Relaxed structures from a DFT study of the etch step (*N)3SiF + HF(g) + HF(g) → (*N)2SiF2 + *NH + HF(g) (HF breaking the Si-N back bond, with a second HF as the proton's relay) on amorphous Si3N4 with 4.3 F and 4.3 NH per nm²

They can include metastable forms, forms that only their symmetry keeps from distorting, and reference structures, such as a clean host or a free molecule. Many lattices were held, and may come from another functional. Learned potentials proposed many of the starting structures, and made any amorphous part.

A slab (7 F, 20 H, 41 N and 31 Si atoms), relaxed in r2SCAN+rVV10 with the first 39 atoms held:
99
Lattice="10.7284 0 0 0.5929 10.8538 0 0 0 22.5" pbc="T T F"
H 2.188 4.547 6
H 5.754 2.33 6.18
H 10.494 4.261 6.169
H 3.997 7.335 6.398
H 6.981 8.052 6.418
H 3.483 2.948 6.589
H 6.258 10.457 6.727
H 5.228 4.859 6.786
Si 1.007 4.577 6.898
H 1.956 8.568 7.009
H 10.335 1.802 7.179
N 3.734 6.919 7.282
Si 5.192 1.868 7.478
N 3.711 2.662 7.536
N 8.811 6.255 7.483
H 2.967 10.382 7.474
N 5.474 0.144 7.553
H 8.732 0.884 7.606
H 11.187 8.916 7.608
N 0.959 6.191 7.706
Si 7.428 7.49 7.714
N 8.138 0.096 7.828
Si 4.791 5.75 7.882
Si 2.231 7.385 7.867
N 10.335 8.554 8.019
N 1.193 3.546 8.275
Si 10.277 6.88 8.401
N 3.258 10.443 8.433
Si 10.619 2.415 8.501
N 6.178 6.616 8.522
Si 6.697 0.455 8.707
N 6.376 2.136 8.839
Si 2.889 3.427 8.774
Si 9.291 9.658 8.783
Si 8.696 4.95 8.914
N 7.897 8.588 8.904
N 9.094 3.269 8.985
N 3.942 4.813 9.137
N 2.371 7.853 9.543
Si 2.271 0.799 9.618
N 0.546 1.139 9.559
Si 3.483 9.262 9.637
Si 7.495 3.034 9.816
N 9.794 5.962 9.794
N 7.268 4.74 9.882
N 3.085 2.271 10.006
N 4.979 8.639 10.025
Si 6.638 8.918 10.036
Si 6.418 6.199 10.212
N 7.102 10.533 10.342
N 9.642 10.519 10.308
Si 3.923 5.097 10.827
N 3.43 10.566 10.81
Si 10.526 0.249 10.881
Si 1.956 7.074 11.112
N 7.047 7.581 11.072
N 5.005 6.292 11.237
N 2.295 5.341 11.281
N 7.791 2.455 11.421
Si 10.015 5.757 11.463
Si 8.424 10.328 11.515
Si 3.664 2.458 11.634
N 4.644 3.807 11.643
Si 4.695 7.944 11.637
N 0.964 9.674 11.605
N 10.494 4.11 11.831
N 11.1 7.054 11.755
N 3.03 7.999 12.146
N 4.751 1.272 12.225
N 10.484 1.354 12.247
Si 9.422 2.743 12.225
Si 1.427 4.248 12.343
N 8.955 8.852 12.348
Si 4.383 10.708 12.265
Si 10.632 8.573 12.437
Si 6.475 1.74 12.495
N 8.702 6.022 12.533
Si 7.917 7.513 12.507
N 2.208 2.712 12.572
H 4.999 4.093 12.55
N 5.271 9.276 12.615
N 7.378 0.373 12.887
Si 2.129 9.363 12.852
Si 1.278 1.389 13.17
H 8.636 5.415 13.341
N 2.927 10.847 13.306
H 5.592 9.145 13.567
F 6.321 2.785 13.687
F 9 3.012 13.742
F 1.399 4.93 13.787
F 7.02 7.56 13.826
H 8.031 10.755 13.787
N 0.851 8.818 13.876
H 0.93 8.161 14.64
F 0.779 1.753 14.661
F 8.527 9.945 15.383
H 10.273 1.159 15.586
H 9.195 10.541 15.691
F 9.63 0.811 16.181

A slab (7 F, 20 H, 41 N and 31 Si atoms), relaxed in r2SCAN+rVV10 with the first 39 atoms held:
99
Lattice="10.7284 0 0 0.5929 10.8538 0 0 0 22.5" pbc="T T F"
H 2.188 4.547 6
H 5.754 2.33 6.18
H 10.494 4.261 6.169
H 3.997 7.335 6.398
H 6.981 8.052 6.418
H 3.483 2.948 6.589
H 6.258 10.457 6.727
H 5.228 4.859 6.786
Si 1.007 4.577 6.898
H 1.956 8.568 7.009
H 10.335 1.802 7.179
N 3.734 6.919 7.282
Si 5.192 1.868 7.478
N 3.711 2.662 7.536
N 8.811 6.255 7.483
H 2.967 10.382 7.474
N 5.474 0.144 7.553
H 8.732 0.884 7.606
H 11.187 8.916 7.608
N 0.959 6.191 7.706
Si 7.428 7.49 7.714
N 8.138 0.096 7.828
Si 4.791 5.75 7.882
Si 2.231 7.385 7.867
N 10.335 8.554 8.019
N 1.193 3.546 8.275
Si 10.277 6.88 8.401
N 3.258 10.443 8.433
Si 10.619 2.415 8.501
N 6.178 6.616 8.522
Si 6.697 0.455 8.707
N 6.376 2.136 8.839
Si 2.889 3.427 8.774
Si 9.291 9.658 8.783
Si 8.696 4.95 8.914
N 7.897 8.588 8.904
N 9.094 3.269 8.985
N 3.942 4.813 9.137
N 2.371 7.853 9.543
Si 2.256 0.786 9.646
N 0.538 1.165 9.602
Si 3.499 9.255 9.632
Si 7.464 3.054 9.807
N 9.806 5.965 9.793
N 7.267 4.752 9.854
N 3.072 2.267 10.001
N 4.997 8.629 10.016
Si 6.659 8.909 10.049
Si 6.435 6.203 10.204
N 9.667 10.439 10.302
N 7.119 10.528 10.35
Si 3.947 5.08 10.833
N 3.442 10.546 10.832
Si 10.481 0.306 10.91
Si 2.003 7.056 11.13
N 7.109 7.555 11.056
N 5.024 6.286 11.235
N 2.328 5.312 11.34
N 7.692 2.563 11.429
Si 10.072 5.767 11.453
Si 8.444 10.306 11.521
Si 3.714 2.44 11.589
N 4.708 3.784 11.595
Si 4.71 7.928 11.623
N 0.417 7.085 11.749
N 0.983 9.808 11.737
N 10.531 4.11 11.802
N 4.805 1.251 12.149
N 10.154 1.397 12.186
Si 9.317 2.868 12.201
N 3.053 8.023 12.153
Si 4.512 10.651 12.217
Si 1.452 4.155 12.38
Si 10.689 8.593 12.438
N 9.005 8.846 12.388
Si 6.481 1.752 12.485
H 5.046 4.058 12.514
N 8.758 6.01 12.528
Si 7.964 7.497 12.502
N 5.408 9.218 12.545
N 2.327 2.66 12.628
N 7.342 0.35 12.867
Si 2.217 9.436 12.884
H 10.074 0.939 13.096
H 8.731 5.433 13.361
N 3.227 10.736 13.436
H 5.636 9.099 13.527
F 6.295 2.721 13.734
F 8.922 3.177 13.715
H 7.778 0.152 13.763
F 1.377 4.823 13.831
F 7.081 7.525 13.833
Si 2.276 1.502 13.924
N 0.932 8.796 13.923
H 1.093 8.021 14.558
H 10.765 9.941 14.573
F 0.9 1.602 14.683
F 10.115 10.665 14.75
F 3.389 1.907 14.973

A slab (7 F, 20 H, 41 N and 31 Si atoms), relaxed in r2SCAN+rVV10 with the first 39 atoms held:
99
Lattice="10.7284 0 0 0.5929 10.8538 0 0 0 22.5" pbc="T T F"
H 2.188 4.547 6
H 5.754 2.33 6.18
H 10.494 4.261 6.169
H 3.997 7.335 6.398
H 6.981 8.052 6.418
H 3.483 2.948 6.589
H 6.258 10.457 6.727
H 5.228 4.859 6.786
Si 1.007 4.577 6.898
H 1.956 8.568 7.009
H 10.335 1.802 7.179
N 3.734 6.919 7.282
Si 5.192 1.868 7.478
N 3.711 2.662 7.536
N 8.811 6.255 7.483
H 2.967 10.382 7.474
N 5.474 0.144 7.553
H 8.732 0.884 7.606
H 11.187 8.916 7.608
N 0.959 6.191 7.706
Si 7.428 7.49 7.714
N 8.138 0.096 7.828
Si 4.791 5.75 7.882
Si 2.231 7.385 7.867
N 10.335 8.554 8.019
N 1.193 3.546 8.275
Si 10.277 6.88 8.401
N 3.258 10.443 8.433
Si 10.619 2.415 8.501
N 6.178 6.616 8.522
Si 6.697 0.455 8.707
N 6.376 2.136 8.839
Si 2.889 3.427 8.774
Si 9.291 9.658 8.783
Si 8.696 4.95 8.914
N 7.897 8.588 8.904
N 9.094 3.269 8.985
N 3.942 4.813 9.137
N 2.371 7.853 9.543
Si 2.266 0.8 9.616
N 0.543 1.138 9.559
Si 3.479 9.261 9.639
Si 7.494 3.032 9.816
N 9.793 5.962 9.792
N 7.269 4.739 9.883
N 3.088 2.267 10.001
N 4.978 8.643 10.023
Si 6.638 8.919 10.035
Si 6.42 6.198 10.211
N 7.104 10.532 10.343
N 9.643 10.512 10.313
Si 3.923 5.097 10.826
N 3.41 10.567 10.823
Si 10.522 0.256 10.886
Si 1.955 7.07 11.108
N 7.048 7.582 11.071
N 5.008 6.291 11.234
N 2.294 5.341 11.275
N 7.789 2.449 11.418
Si 10.016 5.757 11.461
Si 8.425 10.332 11.52
Si 3.66 2.457 11.63
N 4.639 3.807 11.643
Si 4.701 7.942 11.636
N 0.963 9.686 11.62
N 11.097 7.061 11.745
N 10.495 4.112 11.824
N 3.033 7.996 12.138
N 4.752 1.273 12.216
N 10.475 1.362 12.245
Si 9.416 2.751 12.229
Si 4.404 10.704 12.246
Si 1.427 4.246 12.338
Si 10.633 8.572 12.444
N 8.952 8.856 12.368
Si 6.472 1.747 12.5
N 8.704 6.022 12.532
Si 7.917 7.51 12.507
N 2.203 2.706 12.556
H 4.992 4.09 12.552
N 5.273 9.271 12.607
Si 2.132 9.346 12.847
N 7.391 0.388 12.893
Si 1.249 1.414 13.191
H 8.63 5.407 13.333
N 2.939 10.84 13.338
H 5.65 9.205 13.548
F 6.307 2.801 13.679
F 8.981 3.051 13.731
F 1.405 4.933 13.778
F 7.02 7.556 13.826
H 7.883 10.735 13.764
N 0.866 8.795 13.877
H 0.958 8.13 14.632
F 0.809 1.756 14.667
H 3.38 10.777 14.818
F 6.145 10.448 15.092
H 5.27 10.569 15.472
F 3.787 10.683 15.731

A slab (7 F, 20 H, 41 N and 31 Si atoms), relaxed in r2SCAN+rVV10 with the first 39 atoms held:
99
Lattice="10.7284 0 0 0.5929 10.8538 0 0 0 22.5" pbc="T T F"
H 2.188 4.547 6
H 5.754 2.33 6.18
H 10.494 4.261 6.169
H 3.997 7.335 6.398
H 6.981 8.052 6.418
H 3.483 2.948 6.589
H 6.258 10.457 6.727
H 5.228 4.859 6.786
Si 1.007 4.577 6.898
H 1.956 8.568 7.009
H 10.335 1.802 7.179
N 3.734 6.919 7.282
Si 5.192 1.868 7.478
N 3.711 2.662 7.536
N 8.811 6.255 7.483
H 2.967 10.382 7.474
N 5.474 0.144 7.553
H 8.732 0.884 7.606
H 11.187 8.916 7.608
N 0.959 6.191 7.706
Si 7.428 7.49 7.714
N 8.138 0.096 7.828
Si 4.791 5.75 7.882
Si 2.231 7.385 7.867
N 10.335 8.554 8.019
N 1.193 3.546 8.275
Si 10.277 6.88 8.401
N 3.258 10.443 8.433
Si 10.619 2.415 8.501
N 6.178 6.616 8.522
Si 6.697 0.455 8.707
N 6.376 2.136 8.839
Si 2.889 3.427 8.774
Si 9.291 9.658 8.783
Si 8.696 4.95 8.914
N 7.897 8.588 8.904
N 9.094 3.269 8.985
N 3.942 4.813 9.137
N 2.371 7.853 9.543
Si 2.271 0.799 9.618
N 0.546 1.139 9.559
Si 3.483 9.262 9.636
Si 7.495 3.034 9.816
N 9.794 5.962 9.794
N 7.268 4.74 9.882
N 3.085 2.272 10.007
N 4.98 8.639 10.024
Si 6.638 8.918 10.036
Si 6.418 6.199 10.211
N 7.103 10.533 10.343
N 9.641 10.518 10.308
Si 3.923 5.096 10.827
N 3.431 10.566 10.81
Si 10.525 0.249 10.881
Si 1.957 7.073 11.112
N 7.045 7.581 11.072
N 5.005 6.292 11.236
N 2.296 5.34 11.282
N 7.791 2.456 11.421
Si 10.016 5.756 11.463
Si 8.425 10.326 11.515
Si 3.665 2.458 11.634
N 4.645 3.807 11.644
Si 4.696 7.944 11.636
N 0.964 9.674 11.604
N 10.494 4.11 11.831
N 11.101 7.053 11.754
N 3.03 7.998 12.146
N 4.752 1.271 12.225
N 10.483 1.354 12.247
Si 9.422 2.743 12.226
Si 1.427 4.248 12.343
N 8.956 8.85 12.346
Si 4.384 10.708 12.264
Si 10.633 8.572 12.436
Si 6.476 1.738 12.496
N 8.701 6.021 12.532
Si 7.918 7.512 12.507
N 2.209 2.712 12.573
H 5 4.094 12.551
N 5.272 9.275 12.614
N 7.377 0.37 12.886
Si 2.13 9.362 12.85
Si 1.278 1.389 13.17
H 8.635 5.413 13.339
N 2.927 10.846 13.306
H 5.596 9.147 13.565
F 6.322 2.78 13.691
F 8.998 3.015 13.741
F 1.4 4.93 13.788
F 7.021 7.56 13.827
H 8.06 10.771 13.794
N 0.85 8.82 13.874
H 0.93 8.165 14.64
F 0.783 1.747 14.664
F 8.588 9.942 15.376
H 10.495 0.924 15.673
H 9.34 10.417 15.701
F 9.954 0.449 16.281

A slab (7 F, 20 H, 41 N and 31 Si atoms), relaxed in r2SCAN+rVV10 with the first 39 atoms held:
99
Lattice="10.7284 0 0 0.5929 10.8538 0 0 0 22.5" pbc="T T F"
H 2.188 4.547 6
H 5.754 2.33 6.18
H 10.494 4.261 6.169
H 3.997 7.335 6.398
H 6.981 8.052 6.418
H 3.483 2.948 6.589
H 6.258 10.457 6.727
H 5.228 4.859 6.786
Si 1.007 4.577 6.898
H 1.956 8.568 7.009
H 10.335 1.802 7.179
N 3.734 6.919 7.282
Si 5.192 1.868 7.478
N 3.711 2.662 7.536
N 8.811 6.255 7.483
H 2.967 10.382 7.474
N 5.474 0.144 7.553
H 8.732 0.884 7.606
H 11.187 8.916 7.608
N 0.959 6.191 7.706
Si 7.428 7.49 7.714
N 8.138 0.096 7.828
Si 4.791 5.75 7.882
Si 2.231 7.385 7.867
N 10.335 8.554 8.019
N 1.193 3.546 8.275
Si 10.277 6.88 8.401
N 3.258 10.443 8.433
Si 10.619 2.415 8.501
N 6.178 6.616 8.522
Si 6.697 0.455 8.707
N 6.376 2.136 8.839
Si 2.889 3.427 8.774
Si 9.291 9.658 8.783
Si 8.696 4.95 8.914
N 7.897 8.588 8.904
N 9.094 3.269 8.985
N 3.942 4.813 9.137
N 2.371 7.853 9.543
Si 2.264 0.802 9.613
N 0.541 1.135 9.562
Si 3.476 9.263 9.643
Si 7.494 3.034 9.813
N 9.793 5.962 9.792
N 7.268 4.739 9.881
N 3.089 2.267 9.999
N 4.979 8.655 10.037
Si 6.642 8.917 10.039
Si 6.422 6.2 10.212
N 7.111 10.532 10.348
N 9.655 10.494 10.318
Si 3.921 5.1 10.827
N 3.405 10.572 10.819
Si 10.532 0.243 10.898
Si 1.95 7.074 11.107
N 7.06 7.579 11.069
N 5.008 6.295 11.232
N 2.291 5.342 11.273
N 7.785 2.449 11.414
Si 10.013 5.76 11.461
Si 8.432 10.321 11.522
Si 3.658 2.458 11.628
N 4.638 3.808 11.646
Si 4.684 7.942 11.639
N 11.092 7.063 11.742
N 0.975 9.69 11.667
N 10.492 4.114 11.823
N 3.025 7.992 12.133
N 4.75 1.268 12.21
N 10.471 1.364 12.246
Si 9.415 2.753 12.225
Si 4.393 10.701 12.239
Si 1.425 4.248 12.336
N 8.953 8.857 12.385
Si 6.47 1.747 12.487
N 8.701 6.021 12.535
Si 7.914 7.51 12.513
Si 10.636 8.57 12.462
N 2.201 2.707 12.554
H 4.98 4.095 12.558
N 5.273 9.27 12.62
N 7.383 0.385 12.888
Si 2.142 9.317 12.914
Si 1.248 1.413 13.186
H 8.641 5.412 13.342
N 2.942 10.848 13.342
H 5.413 9.097 13.612
F 6.305 2.781 13.684
F 8.974 3.047 13.727
F 1.4 4.932 13.777
F 7.023 7.557 13.837
H 7.991 10.763 13.779
N 0.85 8.766 13.907
H 0.965 8.082 14.642
F 0.811 1.756 14.665
H 2.87 0.026 14.779
F 3.548 8.405 14.996
H 3.717 9.219 15.481
F 3.902 10.717 15.674
